Relaxed crystal structures

MgSn(BO3)2 (R-3), relaxed in r2SCAN:
{"group": "R-3", "cell": {"a": 4.715, "c": 14.937}, "sites": [["Mg", "3a", 0, 0, 0], ["Sn", "3b", 0, 0, 0.5], ["B", "6c", 0, 0, 0.248], ["O", "18f", 0.0024, 0.2932, 0.2485]]}

TiSnO4 (P-421m), relaxed in r2SCAN:
{"group": "P-42_1m", "cell": {"a": 4.672, "c": 6.189}, "sites": [["Ti", "2c", 0, 0.5, 0.1171], ["Sn", "2c", 0, 0.5, 0.6281], ["O", "4e", 0.3008, 0.8008, 0.1126], ["O", "4e", 0.3088, 0.8088, 0.6353]]}
